Relaxed structures from a DFT study of the bcc Mo(110) / 4 atomic planes of hcp Ti(0001) / hcp Ru(0001) junction

They can include metastable forms and reference structures, such as a clean host or a free molecule. Learned potentials proposed many of the starting structures, and made any amorphous part.

The stack (Mo55Ru60Ti40), relaxed in r2SCAN under constraints:
155
Lattice="5.27 0 0 0 14.3817 0 0 0 42" pbc="T T F"
Mo 1.437 0.654 6.5
Mo 4.312 1.961 6.5
Mo 1.916 3.269 6.5
Mo 4.791 4.576 6.5
Mo 2.395 5.883 6.5
Mo 0 7.191 6.5
Mo 2.875 8.498 6.5
Mo 0.479 9.806 6.5
Mo 3.354 11.113 6.5
Mo 0.958 12.421 6.5
Mo 3.833 13.728 6.5
Mo 0 0 8.75
Mo 2.875 1.307 8.75
Mo 0.479 2.615 8.75
Mo 3.354 3.922 8.75
Mo 0.958 5.23 8.75
Mo 3.833 6.537 8.75
Mo 1.437 7.845 8.75
Mo 4.312 9.152 8.75
Mo 1.916 10.459 8.75
Mo 4.791 11.767 8.75
Mo 2.395 13.074 8.75
Mo 1.431 0.645 11.015
Mo 4.302 1.952 11.006
Mo 1.909 3.257 10.992
Mo 4.789 4.566 10.981
Mo 2.396 5.882 10.979
Mo 0 7.201 10.981
Mo 2.879 8.512 10.988
Mo 0.489 9.817 11.001
Mo 3.365 11.12 11.015
Mo 0.964 12.423 11.02
Mo 3.833 13.724 11.02
Mo 0.456 2.617 13.243
Mo 3.326 3.933 13.221
Mo 0.942 5.241 13.19
Mo 3.838 6.539 13.175
Mo 1.463 7.838 13.207
Mo 4.344 9.146 13.245
Mo 2.857 1.306 13.269
Mo 1.943 10.458 13.268
Mo 4.812 11.764 13.289
Mo 2.404 13.072 13.298
Mo 5.263 14.379 13.29
Mo 1.803 3.276 15.443
Mo 4.701 4.573 15.414
Mo 2.99 8.501 15.442
Mo 1.375 0.676 15.521
Mo 4.207 1.987 15.494
Mo 2.368 5.883 15.453
Mo 0.059 7.194 15.455
Mo 0.607 9.791 15.49
Mo 3.456 11.096 15.527
Mo 1.011 12.414 15.54
Mo 3.826 13.737 15.536
Ti 0.119 2.88 17.736
Ti 2.76 4.306 17.717
Ti 5.19 0.072 17.776
Ti 2.67 1.477 17.779
Ti 5.234 5.794 17.769
Ti 2.344 7.343 17.784
Ti 4.85 8.814 17.769
Ti 2.237 10.243 17.773
Ti 4.962 11.654 17.795
Ti 2.436 13.061 17.791
Ti 3.568 2.944 20.029
Ti 0.918 4.379 19.999
Ti 3.448 5.84 20.014
Ti 3.522 0.036 20.092
Ti 0.903 1.473 20.054
Ti 0.729 7.312 20.065
Ti 3.357 8.748 20.087
Ti 0.757 10.147 20.111
Ti 3.396 11.55 20.098
Ti 0.809 12.991 20.108
Ti 5.177 2.947 22.345
Ti 2.454 7.269 22.348
Ti 5.147 0.122 22.394
Ti 2.47 1.525 22.386
Ti 2.473 4.402 22.365
Ti 5.096 5.787 22.351
Ti 5.044 8.696 22.402
Ti 2.419 10.143 22.419
Ti 5.041 11.605 22.413
Ti 2.462 13.004 22.38
Ti 3.413 0.062 24.631
Ti 3.614 2.973 24.62
Ti 0.847 7.187 24.64
Ti 0.863 1.558 24.726
Ti 0.89 4.347 24.688
Ti 3.415 5.872 24.654
Ti 3.434 8.703 24.739
Ti 0.67 10.161 24.705
Ti 3.395 11.552 24.745
Ti 0.843 13.107 24.694
Ru 1.602 0.492 26.836
Ru 4.246 0.584 26.799
Ru 2.784 2.913 26.842
Ru 4.267 5.27 26.796
Ru 1.588 5.393 26.821
Ru 2.82 7.682 26.837
Ru 0.189 7.796 26.83
Ru 1.654 10.104 26.84
Ru 0.176 12.438 26.838
Ru 2.834 12.6 26.83
Ru 0.19 2.955 26.853
Ru 4.222 10.13 26.867
Ru 0.241 1.376 29.007
Ru 2.883 1.377 28.991
Ru 1.551 3.789 28.997
Ru 4.171 3.773 28.997
Ru 0.236 6.188 28.985
Ru 2.882 6.158 29.011
Ru 1.548 8.566 29.009
Ru 4.185 8.563 29.016
Ru 0.253 10.955 29.016
Ru 2.874 10.985 29.012
Ru 1.547 13.357 29.016
Ru 4.196 13.375 28.995
Ru 1.557 0.564 31.11
Ru 4.191 0.566 31.116
Ru 0.239 2.96 31.104
Ru 2.871 2.959 31.115
Ru 1.551 5.357 31.109
Ru 4.192 5.353 31.113
Ru 2.873 7.747 31.114
Ru 0.238 7.753 31.121
Ru 1.559 10.148 31.121
Ru 4.189 10.15 31.111
Ru 0.237 12.545 31.119
Ru 2.877 12.552 31.113
Ru 0.242 1.379 33.245
Ru 2.877 1.379 33.245
Ru 1.56 3.776 33.245
Ru 4.195 3.776 33.245
Ru 0.242 6.173 33.245
Ru 2.877 6.173 33.245
Ru 1.56 8.57 33.245
Ru 4.195 8.57 33.245
Ru 0.242 10.967 33.245
Ru 2.877 10.967 33.245
Ru 1.56 13.364 33.245
Ru 4.195 13.364 33.245
Ru 1.56 0.562 35.378
Ru 4.195 0.562 35.378
Ru 0.242 2.959 35.378
Ru 2.877 2.959 35.378
Ru 1.56 5.356 35.378
Ru 4.195 5.356 35.378
Ru 0.242 7.753 35.378
Ru 2.877 7.753 35.378
Ru 1.56 10.15 35.378
Ru 4.195 10.15 35.378
Ru 0.242 12.547 35.378
Ru 2.877 12.547 35.378

The stack (Mo55Ru60Ti40), relaxed in r2SCAN under constraints:
155
Lattice="5.27 0 0 0 14.3817 0 0 0 42" pbc="T T F"
Mo 1.437 0.654 6.5
Mo 4.312 1.961 6.5
Mo 1.916 3.269 6.5
Mo 4.791 4.576 6.5
Mo 2.395 5.883 6.5
Mo 0 7.191 6.5
Mo 2.875 8.498 6.5
Mo 0.479 9.806 6.5
Mo 3.354 11.113 6.5
Mo 0.958 12.421 6.5
Mo 3.833 13.728 6.5
Mo 0 0 8.75
Mo 2.875 1.307 8.75
Mo 0.479 2.615 8.75
Mo 3.354 3.922 8.75
Mo 0.958 5.23 8.75
Mo 3.833 6.537 8.75
Mo 1.437 7.845 8.75
Mo 4.312 9.152 8.75
Mo 1.916 10.459 8.75
Mo 4.791 11.767 8.75
Mo 2.395 13.074 8.75
Mo 1.44 0.657 11.021
Mo 4.308 1.959 11.018
Mo 1.91 3.263 11.01
Mo 4.788 4.566 10.995
Mo 2.397 5.873 10.984
Mo 0.004 7.188 10.98
Mo 2.878 8.507 10.979
Mo 0.488 9.819 10.985
Mo 3.368 11.126 10.998
Mo 0.972 12.433 11.011
Mo 3.842 13.737 11.018
Mo 0.935 5.242 13.23
Mo 3.823 6.546 13.189
Mo 1.45 7.844 13.176
Mo 4.343 9.144 13.204
Mo 1.953 10.459 13.231
Mo 0.012 0.007 13.296
Mo 2.871 1.314 13.296
Mo 0.466 2.621 13.281
Mo 3.333 3.929 13.258
Mo 4.821 11.772 13.255
Mo 2.42 13.08 13.281
Mo 2.316 5.891 15.441
Mo 2.95 8.509 15.436
Mo 0.602 9.82 15.416
Mo 1.438 0.662 15.54
Mo 4.257 1.982 15.536
Mo 1.817 3.298 15.514
Mo 4.682 4.59 15.459
Mo 5.263 7.198 15.459
Mo 3.488 11.104 15.473
Mo 1.069 12.407 15.511
Mo 3.894 13.72 15.533
Ti 5.138 8.709 17.723
Ti 2.419 10.153 17.726
Ti 2.817 1.381 17.785
Ti 0.272 2.782 17.792
Ti 2.987 4.217 17.761
Ti 0.325 5.636 17.755
Ti 2.723 7.169 17.802
Ti 5.111 11.57 17.76
Ti 2.58 12.966 17.784
Ti 0.059 14.37 17.795
Ti 4.464 7.166 20.012
Ti 1.699 8.653 20.011
Ti 4.276 10.084 20.004
Ti 1.733 0.064 20.098
Ti 4.386 1.472 20.132
Ti 1.835 2.885 20.082
Ti 4.485 4.32 20.09
Ti 1.828 5.707 20.078
Ti 1.643 11.541 20.055
Ti 4.33 12.988 20.09
Ti 0.071 8.65 22.329
Ti 2.763 1.451 22.426
Ti 0.195 2.918 22.406
Ti 2.787 4.3 22.372
Ti 0.119 5.815 22.371
Ti 2.796 7.215 22.353
Ti 2.75 10.091 22.375
Ti 0.078 11.482 22.382
Ti 2.727 12.973 22.371
Ti 0.141 14.376 22.409
Ti 1.814 5.748 24.62
Ti 1.629 8.64 24.609
Ti 1.792 0.03 24.746
Ti 4.559 1.483 24.695
Ti 1.836 2.883 24.75
Ti 4.383 4.428 24.679
Ti 4.376 7.254 24.702
Ti 4.347 10.033 24.707
Ti 1.836 11.554 24.66
Ti 4.393 12.887 24.663
Ru 3.607 1.483 26.84
Ru 5.09 3.815 26.83
Ru 2.427 3.965 26.831
Ru 3.657 6.242 26.828
Ru 1.021 6.35 26.793
Ru 2.473 8.675 26.834
Ru 0.986 11.027 26.806
Ru 3.668 11.147 26.832
Ru 2.437 13.429 26.839
Ru 5.065 13.553 26.831
Ru 1.033 1.498 26.866
Ru 5.071 8.697 26.852
Ru 5.008 2.329 29.013
Ru 2.388 2.358 29.011
Ru 3.717 4.729 29.011
Ru 1.067 4.751 28.992
Ru 2.381 7.133 28.985
Ru 5.022 7.128 29.004
Ru 1.091 9.527 28.995
Ru 3.712 9.54 28.999
Ru 2.379 11.913 29.014
Ru 5.026 11.943 28.989
Ru 1.076 14.316 29.018
Ru 3.712 14.325 29.009
Ru 1.075 1.524 31.11
Ru 3.705 1.522 31.121
Ru 2.388 3.925 31.111
Ru 5.028 3.919 31.117
Ru 1.074 6.321 31.113
Ru 3.708 6.319 31.108
Ru 2.394 8.713 31.114
Ru 5.026 8.713 31.104
Ru 1.072 11.107 31.114
Ru 3.713 11.111 31.109
Ru 2.392 13.502 31.116
Ru 5.025 13.508 31.121
Ru 2.396 2.341 33.244
Ru 5.031 2.341 33.244
Ru 1.078 4.738 33.244
Ru 3.713 4.738 33.244
Ru 2.396 7.134 33.244
Ru 5.031 7.134 33.244
Ru 1.078 9.531 33.244
Ru 3.713 9.531 33.244
Ru 2.396 11.928 33.244
Ru 5.031 11.928 33.244
Ru 1.078 14.325 33.244
Ru 3.713 14.325 33.244
Ru 1.078 1.523 35.377
Ru 3.713 1.523 35.377
Ru 2.396 3.92 35.377
Ru 5.031 3.92 35.377
Ru 1.078 6.317 35.377
Ru 3.713 6.317 35.377
Ru 2.396 8.714 35.377
Ru 5.031 8.714 35.377
Ru 1.078 11.111 35.377
Ru 3.713 11.111 35.377
Ru 2.396 13.508 35.377
Ru 5.031 13.508 35.377

The stack (Mo55Ru60Ti40), relaxed in r2SCAN under constraints:
155
Lattice="5.27 0 0 0 14.3817 0 0 0 42" pbc="T T F"
Mo 1.437 0.654 6.5
Mo 4.312 1.961 6.5
Mo 1.916 3.269 6.5
Mo 4.791 4.576 6.5
Mo 2.395 5.883 6.5
Mo 0 7.191 6.5
Mo 2.875 8.498 6.5
Mo 0.479 9.806 6.5
Mo 3.354 11.113 6.5
Mo 0.958 12.421 6.5
Mo 3.833 13.728 6.5
Mo 0 0 8.75
Mo 2.875 1.307 8.75
Mo 0.479 2.615 8.75
Mo 3.354 3.922 8.75
Mo 0.958 5.23 8.75
Mo 3.833 6.537 8.75
Mo 1.437 7.845 8.75
Mo 4.312 9.152 8.75
Mo 1.916 10.459 8.75
Mo 4.791 11.767 8.75
Mo 2.395 13.074 8.75
Mo 1.437 0.649 11.02
Mo 4.306 1.952 11.014
Mo 1.908 3.259 11.004
Mo 4.787 4.565 10.99
Mo 2.397 5.875 10.981
Mo 0.003 7.192 10.981
Mo 2.878 8.509 10.983
Mo 0.486 9.819 10.991
Mo 3.366 11.123 11.005
Mo 0.97 12.427 11.017
Mo 3.839 13.73 11.021
Mo 3.333 3.925 13.239
Mo 0.936 5.241 13.217
Mo 3.824 6.545 13.186
Mo 1.453 7.843 13.18
Mo 4.344 9.144 13.218
Mo 2.868 1.306 13.288
Mo 0.465 2.614 13.266
Mo 1.951 10.455 13.251
Mo 4.818 11.767 13.272
Mo 2.416 13.073 13.293
Mo 0.007 14.38 13.299
Mo 4.687 4.575 15.432
Mo 2.327 5.883 15.427
Mo 0.605 9.808 15.441
Mo 1.421 0.668 15.537
Mo 4.243 1.985 15.523
Mo 1.812 3.293 15.491
Mo 0.001 7.189 15.459
Mo 2.954 8.497 15.454
Mo 3.482 11.093 15.502
Mo 1.053 12.407 15.53
Mo 3.876 13.726 15.541
Ti 2.971 4.193 17.727
Ti 0.312 5.633 17.704
Ti 0.021 0.003 17.791
Ti 2.777 1.398 17.781
Ti 0.247 2.802 17.79
Ti 2.736 7.144 17.814
Ti 5.098 8.703 17.752
Ti 2.388 10.141 17.754
Ti 5.08 11.579 17.78
Ti 2.538 12.987 17.785
Ti 1.174 4.3 20.027
Ti 3.76 5.665 20.011
Ti 0.922 7.203 20.018
Ti 1.116 1.372 20.103
Ti 3.743 2.802 20.093
Ti 3.593 8.651 20.067
Ti 0.904 10.044 20.074
Ti 3.58 11.488 20.086
Ti 1.001 12.876 20.111
Ti 3.666 14.313 20.109
Ti 2.705 1.391 22.448
Ti 0.065 2.848 22.433
Ti 2.7 4.292 22.432
Ti 0.016 5.709 22.359
Ti 2.626 7.162 22.354
Ti 0.001 8.589 22.415
Ti 2.618 10.031 22.371
Ti 0.01 11.457 22.432
Ti 2.648 12.889 22.445
Ti 0.05 14.367 22.405
Ti 1.822 2.864 24.739
Ti 1.602 5.813 24.697
Ti 4.288 7.1 24.661
Ti 1.631 8.625 24.728
Ti 4.152 10.025 24.689
Ti 4.394 12.951 24.722
Ti 1.68 14.276 24.73
Ti 4.341 1.429 24.782
Ti 4.361 4.265 24.776
Ti 1.604 11.414 24.774
Ru 3.563 7.782 26.845
Ru 4.977 0.468 26.888
Ru 2.337 0.597 26.882
Ru 0.879 2.911 26.891
Ru 3.575 2.919 26.906
Ru 2.361 5.245 26.861
Ru 4.965 5.379 26.873
Ru 0.921 7.661 26.863
Ru 2.335 10.11 26.907
Ru 5.01 10.109 26.893
Ru 3.522 12.447 26.861
Ru 0.938 12.568 26.888
Ru 3.606 6.172 29.036
Ru 4.921 8.554 29.033
Ru 3.627 10.949 29.048
Ru 2.294 13.366 29.044
Ru 0.98 1.366 29.058
Ru 3.615 1.357 29.066
Ru 2.278 3.754 29.053
Ru 4.926 3.778 29.056
Ru 0.987 6.15 29.05
Ru 2.289 8.545 29.051
Ru 0.981 10.961 29.056
Ru 4.917 13.334 29.064
Ru 2.293 0.548 31.17
Ru 4.93 0.542 31.166
Ru 0.974 2.946 31.168
Ru 3.613 2.946 31.157
Ru 2.296 5.339 31.163
Ru 4.926 5.345 31.155
Ru 0.976 7.736 31.157
Ru 3.612 7.74 31.16
Ru 2.294 10.13 31.155
Ru 4.931 10.133 31.164
Ru 0.98 12.532 31.159
Ru 3.609 12.528 31.166
Ru 0.981 1.363 33.294
Ru 3.616 1.363 33.294
Ru 2.298 3.76 33.294
Ru 4.933 3.76 33.294
Ru 0.981 6.157 33.294
Ru 3.616 6.157 33.294
Ru 2.298 8.554 33.294
Ru 4.933 8.554 33.294
Ru 0.981 10.951 33.294
Ru 3.616 10.951 33.294
Ru 2.298 13.348 33.294
Ru 4.933 13.348 33.294
Ru 2.298 0.546 35.426
Ru 4.933 0.546 35.426
Ru 0.981 2.943 35.426
Ru 3.616 2.943 35.426
Ru 2.298 5.34 35.426
Ru 4.933 5.34 35.426
Ru 0.981 7.737 35.426
Ru 3.616 7.737 35.426
Ru 2.298 10.134 35.426
Ru 4.933 10.134 35.426
Ru 0.981 12.531 35.426
Ru 3.616 12.531 35.426

The stack (Mo55Ru60Ti40), relaxed in r2SCAN under constraints:
155
Lattice="5.27 0 0 0 14.3817 0 0 0 42" pbc="T T F"
Mo 1.437 0.654 6.5
Mo 4.312 1.961 6.5
Mo 1.916 3.269 6.5
Mo 4.791 4.576 6.5
Mo 2.395 5.883 6.5
Mo 0 7.191 6.5
Mo 2.875 8.498 6.5
Mo 0.479 9.806 6.5
Mo 3.354 11.113 6.5
Mo 0.958 12.421 6.5
Mo 3.833 13.728 6.5
Mo 0 0 8.75
Mo 2.875 1.307 8.75
Mo 0.479 2.615 8.75
Mo 3.354 3.922 8.75
Mo 0.958 5.23 8.75
Mo 3.833 6.537 8.75
Mo 1.437 7.845 8.75
Mo 4.312 9.152 8.75
Mo 1.916 10.459 8.75
Mo 4.791 11.767 8.75
Mo 2.395 13.074 8.75
Mo 1.428 0.647 11.012
Mo 4.306 1.95 10.998
Mo 1.915 3.256 10.986
Mo 4.792 4.571 10.981
Mo 2.396 5.89 10.98
Mo 0.005 7.204 10.985
Mo 2.886 8.51 10.998
Mo 0.491 9.817 11.011
Mo 3.361 11.122 11.018
Mo 0.959 12.423 11.022
Mo 3.827 13.725 11.02
Mo 0.45 2.625 13.237
Mo 3.335 3.93 13.194
Mo 0.961 5.228 13.176
Mo 3.856 6.527 13.203
Mo 1.468 7.84 13.23
Mo 5.251 0.003 13.286
Mo 2.849 1.311 13.262
Mo 4.337 9.154 13.255
Mo 1.936 10.462 13.281
Mo 4.798 11.77 13.297
Mo 2.388 13.078 13.3
Mo 1.821 3.271 15.44
Mo 2.456 5.889 15.442
Mo 0.111 7.201 15.418
Mo 1.334 0.678 15.519
Mo 4.192 1.976 15.47
Mo 4.767 4.58 15.462
Mo 3.003 8.489 15.47
Mo 0.588 9.785 15.514
Mo 3.413 11.1 15.535
Mo 0.96 12.421 15.544
Mo 3.774 13.743 15.54
Ti 4.693 6.064 17.748
Ti 1.962 7.521 17.714
Ti 5.075 0.154 17.79
Ti 2.515 1.57 17.763
Ti 5.136 3.009 17.763
Ti 2.315 4.509 17.793
Ti 4.645 8.934 17.769
Ti 2.109 10.339 17.794
Ti 4.859 11.734 17.787
Ti 2.334 13.125 17.802
Ti 4.005 4.522 20.046
Ti 1.262 6.012 20.005
Ti 3.797 7.445 20.023
Ti 1.364 0.261 20.104
Ti 4.002 1.673 20.084
Ti 1.379 3.076 20.071
Ti 1.208 8.89 20.066
Ti 3.862 10.37 20.098
Ti 1.228 11.786 20.134
Ti 3.951 13.206 20.11
Ti 2.275 4.584 22.328
Ti 4.944 0.239 22.376
Ti 2.321 1.715 22.381
Ti 4.955 3.118 22.374
Ti 4.958 6 22.361
Ti 2.245 7.411 22.367
Ti 4.897 8.893 22.358
Ti 2.285 10.292 22.403
Ti 4.91 11.759 22.424
Ti 2.326 13.203 22.416
Ti 3.797 4.537 24.64
Ti 3.994 7.442 24.632
Ti 1.276 0.346 24.679
Ti 3.978 1.66 24.692
Ti 1.242 3.184 24.702
Ti 1.274 5.962 24.74
Ti 1.294 8.788 24.711
Ti 1.433 11.742 24.73
Ti 3.984 10.345 24.75
Ti 3.948 13.21 24.774
Ru 0.51 2.179 26.799
Ru 3.101 2.293 26.771
Ru 1.914 4.613 26.823
Ru 4.588 4.653 26.833
Ru 3.117 6.999 26.761
Ru 0.498 7.068 26.808
Ru 4.542 9.346 26.8
Ru 1.922 9.507 26.82
Ru 0.444 11.844 26.816
Ru 3.154 11.806 26.842
Ru 1.923 14.146 26.821
Ru 4.557 14.266 26.821
Ru 1.865 1.341 28.999
Ru 4.491 1.409 29.043
Ru 0.558 3.749 29.021
Ru 3.203 3.79 29.021
Ru 1.855 6.165 29.031
Ru 4.489 6.167 29.005
Ru 3.183 8.548 29.014
Ru 0.567 8.577 29.038
Ru 4.496 10.925 29.034
Ru 1.857 10.992 29.042
Ru 0.562 13.362 29.035
Ru 3.201 13.355 29.048
Ru 0.551 0.561 31.165
Ru 3.181 0.564 31.167
Ru 1.869 2.95 31.167
Ru 4.502 2.96 31.166
Ru 0.547 5.351 31.16
Ru 3.185 5.353 31.164
Ru 1.868 7.75 31.16
Ru 4.5 7.747 31.168
Ru 0.548 10.147 31.174
Ru 3.182 10.139 31.166
Ru 1.865 12.545 31.172
Ru 4.503 12.537 31.167
Ru 1.867 1.369 33.279
Ru 4.502 1.369 33.279
Ru 0.55 3.766 33.279
Ru 3.185 3.766 33.279
Ru 1.867 6.163 33.279
Ru 4.502 6.163 33.279
Ru 0.55 8.56 33.279
Ru 3.185 8.56 33.279
Ru 1.867 10.957 33.279
Ru 4.502 10.957 33.279
Ru 0.55 13.354 33.279
Ru 3.185 13.354 33.279
Ru 0.55 0.552 35.412
Ru 3.185 0.552 35.412
Ru 1.867 2.949 35.412
Ru 4.502 2.949 35.412
Ru 0.55 5.346 35.412
Ru 3.185 5.346 35.412
Ru 1.867 7.743 35.412
Ru 4.502 7.743 35.412
Ru 0.55 10.14 35.412
Ru 3.185 10.14 35.412
Ru 1.867 12.537 35.412
Ru 4.502 12.537 35.412

One of the parted halves (Mo55), relaxed in r2SCAN with the first 22 atoms held:
55
Lattice="5.27 0 0 0 14.3817 0 0 0 42" pbc="T T F"
Mo 1.437 0.654 6.5
Mo 4.312 1.961 6.5
Mo 1.916 3.269 6.5
Mo 4.791 4.576 6.5
Mo 2.395 5.883 6.5
Mo 0 7.191 6.5
Mo 2.875 8.498 6.5
Mo 0.479 9.806 6.5
Mo 3.354 11.113 6.5
Mo 0.958 12.421 6.5
Mo 3.833 13.728 6.5
Mo 0 0 8.75
Mo 2.875 1.307 8.75
Mo 0.479 2.615 8.75
Mo 3.354 3.922 8.75
Mo 0.958 5.23 8.75
Mo 3.833 6.537 8.75
Mo 1.437 7.845 8.75
Mo 4.312 9.152 8.75
Mo 1.916 10.459 8.75
Mo 4.791 11.767 8.75
Mo 2.395 13.074 8.75
Mo 1.437 0.654 10.999
Mo 4.311 1.961 10.999
Mo 1.916 3.268 10.999
Mo 4.791 4.576 11
Mo 2.395 5.883 10.999
Mo 0 7.191 10.999
Mo 2.874 8.498 10.999
Mo 0.479 9.806 10.999
Mo 3.353 11.113 10.999
Mo 0.958 12.42 10.999
Mo 3.832 13.728 10.999
Mo 0 0 13.255
Mo 2.874 1.307 13.255
Mo 0.479 2.615 13.255
Mo 3.354 3.922 13.255
Mo 0.958 5.23 13.255
Mo 3.833 6.537 13.255
Mo 1.437 7.844 13.255
Mo 4.312 9.152 13.255
Mo 1.916 10.459 13.255
Mo 4.791 11.767 13.255
Mo 2.395 13.074 13.255
Mo 1.437 0.653 15.41
Mo 4.311 1.961 15.41
Mo 1.916 3.268 15.411
Mo 4.79 4.576 15.41
Mo 2.395 5.883 15.41
Mo 5.269 7.19 15.41
Mo 2.874 8.497 15.41
Mo 0.478 9.805 15.41
Mo 3.353 11.112 15.41
Mo 0.957 12.42 15.41
Mo 3.832 13.727 15.41

One of the parted halves (Ru60Ti40), relaxed in r2SCAN with the first 24 atoms held:
100
Lattice="5.27 0 0 0 14.3817 0 0 0 42" pbc="T T F"
Ru 2.396 2.341 33.244
Ru 5.031 2.341 33.244
Ru 1.078 4.738 33.244
Ru 3.713 4.738 33.244
Ru 2.396 7.134 33.244
Ru 5.031 7.134 33.244
Ru 1.078 9.531 33.244
Ru 3.713 9.531 33.244
Ru 2.396 11.928 33.244
Ru 5.031 11.928 33.244
Ru 1.078 14.325 33.244
Ru 3.713 14.325 33.244
Ru 1.078 1.523 35.377
Ru 3.713 1.523 35.377
Ru 2.396 3.92 35.377
Ru 5.031 3.92 35.377
Ru 1.078 6.317 35.377
Ru 3.713 6.317 35.377
Ru 2.396 8.714 35.377
Ru 5.031 8.714 35.377
Ru 1.078 11.111 35.377
Ru 3.713 11.111 35.377
Ru 2.396 13.508 35.377
Ru 5.031 13.508 35.377
Ti 0.093 5.787 17.847
Ti 0.111 8.681 17.846
Ti 0.085 11.56 17.847
Ti 0.089 0.053 17.909
Ti 2.747 1.48 17.857
Ti 0.084 2.914 17.902
Ti 2.734 4.359 17.867
Ti 2.712 7.238 17.886
Ti 2.701 10.115 17.869
Ti 2.732 12.989 17.874
Ti 1.76 0.057 20.018
Ti 1.756 2.907 20.01
Ti 4.377 4.374 20.021
Ti 1.726 5.781 20.008
Ti 4.393 7.238 19.986
Ti 1.739 8.681 20.023
Ti 4.372 10.113 19.984
Ti 1.717 11.56 20.008
Ti 4.379 12.972 20.024
Ti 4.355 1.485 20.052
Ti 0.179 0.026 22.402
Ti 2.772 1.481 22.413
Ti 0.19 2.948 22.407
Ti 2.776 4.33 22.373
Ti 0.114 5.84 22.382
Ti 2.806 7.229 22.385
Ti 0.077 8.67 22.357
Ti 2.798 10.132 22.386
Ti 0.137 11.504 22.389
Ti 2.767 13.007 22.376
Ti 1.824 5.768 24.62
Ti 1.641 8.677 24.611
Ti 4.405 12.915 24.646
Ti 1.799 0.054 24.735
Ti 4.56 1.502 24.676
Ti 1.836 2.899 24.735
Ti 4.385 4.444 24.669
Ti 4.39 7.275 24.716
Ti 4.363 10.061 24.711
Ti 1.852 11.589 24.665
Ru 3.613 1.483 26.837
Ru 5.093 3.819 26.829
Ru 2.43 3.967 26.827
Ru 3.661 6.242 26.83
Ru 1.026 6.351 26.801
Ru 2.481 8.675 26.837
Ru 0.994 11.025 26.807
Ru 3.677 11.155 26.83
Ru 2.444 13.436 26.838
Ru 5.073 13.552 26.83
Ru 1.038 1.503 26.86
Ru 5.077 8.701 26.856
Ru 5.011 2.33 29.009
Ru 2.39 2.359 29.006
Ru 3.721 4.729 29.01
Ru 1.071 4.751 28.989
Ru 2.385 7.134 28.987
Ru 5.025 7.13 29.005
Ru 1.097 9.528 28.996
Ru 3.716 9.543 28.999
Ru 2.384 11.915 29.013
Ru 5.03 11.946 28.988
Ru 1.08 14.318 29.014
Ru 3.716 14.326 29.005
Ru 1.077 1.526 31.108
Ru 3.707 1.523 31.118
Ru 2.389 3.925 31.109
Ru 5.03 3.919 31.116
Ru 1.076 6.321 31.113
Ru 3.71 6.319 31.108
Ru 2.396 8.714 31.115
Ru 5.028 8.714 31.104
Ru 1.074 11.109 31.113
Ru 3.715 11.113 31.108
Ru 2.394 13.504 31.114
Ru 5.027 13.509 31.12

One of the parted halves (Ru60Ti40, net moment 11.3 μB), relaxed in r2SCAN with the first 24 atoms held:
100
Lattice="5.27 0 0 0 14.3817 0 0 0 42" pbc="T T F"
Ru 2.396 2.341 33.244
Ru 5.031 2.341 33.244
Ru 1.078 4.738 33.244
Ru 3.713 4.738 33.244
Ru 2.396 7.134 33.244
Ru 5.031 7.134 33.244
Ru 1.078 9.531 33.244
Ru 3.713 9.531 33.244
Ru 2.396 11.928 33.244
Ru 5.031 11.928 33.244
Ru 1.078 14.325 33.244
Ru 3.713 14.325 33.244
Ru 1.078 1.523 35.377
Ru 3.713 1.523 35.377
Ru 2.396 3.92 35.377
Ru 5.031 3.92 35.377
Ru 1.078 6.317 35.377
Ru 3.713 6.317 35.377
Ru 2.396 8.714 35.377
Ru 5.031 8.714 35.377
Ru 1.078 11.111 35.377
Ru 3.713 11.111 35.377
Ru 2.396 13.508 35.377
Ru 5.031 13.508 35.377
Ti 0.127 0.133 17.845
Ti 2.773 1.563 17.814
Ti 0.129 2.995 17.842
Ti 2.766 4.437 17.827
Ti 0.123 5.866 17.804
Ti 2.746 7.311 17.818
Ti 0.124 8.753 17.801
Ti 2.747 10.192 17.813
Ti 0.118 11.637 17.799
Ti 2.763 13.07 17.817
Ti 1.774 0.134 20.006
Ti 4.373 1.566 20.034
Ti 1.77 2.987 20.01
Ti 4.402 4.448 20.012
Ti 1.742 5.871 20.001
Ti 4.395 7.312 19.978
Ti 1.758 8.754 19.998
Ti 4.393 10.192 19.977
Ti 1.743 11.636 19.989
Ti 4.398 13.058 20.006
Ti 0.18 0.113 22.404
Ti 2.784 1.549 22.414
Ti 0.183 3.025 22.407
Ti 2.787 4.413 22.377
Ti 0.121 5.916 22.39
Ti 2.812 7.315 22.392
Ti 0.087 8.745 22.358
Ti 2.785 10.21 22.384
Ti 0.139 11.591 22.385
Ti 2.756 13.079 22.37
Ti 1.851 5.857 24.625
Ti 1.642 8.775 24.617
Ti 4.379 12.998 24.63
Ti 1.791 0.117 24.737
Ti 4.566 1.581 24.682
Ti 1.843 2.965 24.722
Ti 4.407 4.516 24.681
Ti 4.4 7.347 24.726
Ti 4.363 10.139 24.69
Ti 1.826 11.671 24.665
Ru 3.612 1.477 26.837
Ru 5.089 3.819 26.832
Ru 2.43 3.972 26.826
Ru 3.666 6.25 26.838
Ru 1.018 6.339 26.808
Ru 2.485 8.663 26.838
Ru 1.003 11.02 26.807
Ru 3.678 11.161 26.823
Ru 2.446 13.446 26.84
Ru 5.082 13.541 26.831
Ru 1.041 1.515 26.859
Ru 5.076 8.713 26.855
Ru 5.013 2.33 29.011
Ru 2.392 2.36 29.005
Ru 1.072 4.749 28.993
Ru 3.719 4.729 29.012
Ru 2.383 7.132 28.99
Ru 5.026 7.133 29.004
Ru 1.097 9.528 28.997
Ru 3.715 9.545 28.996
Ru 2.386 11.916 29.012
Ru 5.031 11.943 28.985
Ru 1.082 14.32 29.011
Ru 3.721 14.325 29.005
Ru 1.078 1.525 31.108
Ru 3.707 1.523 31.118
Ru 2.39 3.924 31.112
Ru 5.03 3.918 31.116
Ru 1.075 6.321 31.115
Ru 3.711 6.32 31.108
Ru 2.396 8.713 31.115
Ru 5.027 8.715 31.103
Ru 1.075 11.109 31.112
Ru 3.715 11.114 31.109
Ru 2.394 13.504 31.112
Ru 5.029 13.509 31.119
